Relaxed surfaces of HfTaN2 (P63/mmc)

Miller indices refer to the conventional cell with roughly a = 3.1 Å, c = 10.5 Å. A slab's termination, or an adsorbate's site, needn't be the most stable one. Unless it was free, the lattice is the bulk crystal's, which may come from another functional.

A (10-12) slab (10 Hf, 20 N and 10 Ta atoms), relaxed in r2SCAN:
40
Lattice="3.0544 0 0 0 12.1524 0 0 0 27.3297" pbc="T T F"
N 0 7.782 7.735
Hf 1.527 8.815 8.611
N 1.527 4.384 8.653
Ta 0 5.969 8.687
N 1.527 1.166 8.879
Hf 0 2.744 8.904
Ta 0 11.728 9.447
N 1.527 6.839 9.922
N 0 9.6 10.247
Ta 1.527 4.753 10.927
N 0 3.149 11.029
Hf 1.527 1.472 11.181
Hf 0 7.655 11.215
N 0 11.968 11.547
Ta 1.527 10.369 11.701
N 0 5.608 12.276
N 1.527 8.396 12.69
Ta 0 3.559 13.248
N 1.527 1.981 13.436
Hf 0 0.319 13.665
Hf 1.527 6.395 13.665
N 1.527 10.808 13.894
Ta 0 9.23 14.082
N 1.527 4.394 14.64
N 0 7.182 15.054
Ta 1.527 2.421 15.629
N 0 0.821 15.783
Hf 0 5.135 16.114
Hf 1.527 11.318 16.149
N 0 9.641 16.301
Ta 1.527 8.036 16.403
N 0 3.189 17.082
N 1.527 5.951 17.408
Ta 0 1.062 17.882
Hf 0 10.046 18.426
N 1.527 11.624 18.451
Ta 0 6.821 18.642
Hf 1.527 3.975 18.718
N 1.527 8.405 18.676
N 0 5.007 19.594

A (10-13) slab (20 Hf, 40 N and 20 Ta atoms), relaxed in r2SCAN:
80
Lattice="6.1087 0 0 1.5272 13.5153 0 0 0 25.706" pbc="T T F"
Hf 6.109 0.471 7.702
N 1.528 11.878 8.051
N 3.05 4.6 8.243
N 6.114 4.633 8.28
N 4.582 11.298 8.263
Ta 1.543 3.012 8.622
Ta 4.566 3.007 8.621
Hf 4.578 6.139 8.565
Hf 1.528 6.161 8.572
N 3.068 7.764 8.6
N 6.096 7.76 8.611
Ta 1.526 9.292 8.929
Ta 4.582 9.303 8.877
N 1.514 0.718 9.056
N 4.594 0.718 9.056
Hf 3.086 12.02 9.371
Hf 6.078 12.02 9.371
N 3.075 9.911 10.301
N 6.089 9.911 10.304
Ta 3.054 1.166 10.528
Ta 6.108 1.181 10.621
Hf 3.055 4.476 10.602
Hf 6.11 4.466 10.596
N 1.53 2.788 10.713
N 4.578 2.787 10.712
N 1.52 6.138 10.737
N 4.587 6.145 10.744
Ta 3.055 7.741 10.915
Ta 6.106 7.741 10.915
N 4.581 12.568 11.119
N 1.527 12.58 11.157
Hf 1.529 10.491 11.727
Hf 4.581 10.492 11.754
N 1.533 8.317 12.426
N 4.575 8.31 12.424
Ta 3.057 13.133 12.684
Ta 6.107 13.134 12.684
N 3.054 1.192 12.793
N 6.108 1.185 12.825
Hf 1.527 2.875 12.853
Hf 4.582 2.875 12.853
N 3.055 4.565 12.881
N 6.109 4.558 12.913
Ta 1.525 6.132 13.022
Ta 4.583 6.131 13.022
N 3.048 10.948 13.28
N 6.116 10.955 13.282
Hf 3.053 8.774 13.979
Hf 6.11 8.773 13.952
N 3.054 6.685 14.549
N 6.109 6.697 14.587
Ta 1.526 11.525 14.791
Ta 4.585 11.524 14.791
N 1.524 2.961 14.993
N 4.585 2.962 14.994
N 3.061 13.127 14.969
N 6.103 13.121 14.962
Hf 3.053 1.284 15.11
Hf 6.108 1.274 15.104
Ta 3.055 4.569 15.085
Ta 6.109 4.584 15.178
N 1.507 9.354 15.405
N 4.602 9.354 15.402
Hf 1.496 7.245 16.335
Hf 4.613 7.245 16.335
N 1.541 5.032 16.65
N 4.569 5.032 16.65
Ta 3.056 9.973 16.777
Ta 6.109 9.962 16.829
Ta 1.511 2.738 17.084
Ta 4.598 2.742 17.085
N 1.513 11.502 17.106
N 4.594 11.505 17.095
Hf 3.054 13.104 17.134
Hf 6.112 13.126 17.141
N 3.049 1.117 17.426
N 6.108 7.968 17.443
N 6.113 1.15 17.463
N 3.053 7.388 17.655
Hf 3.054 5.278 18.004
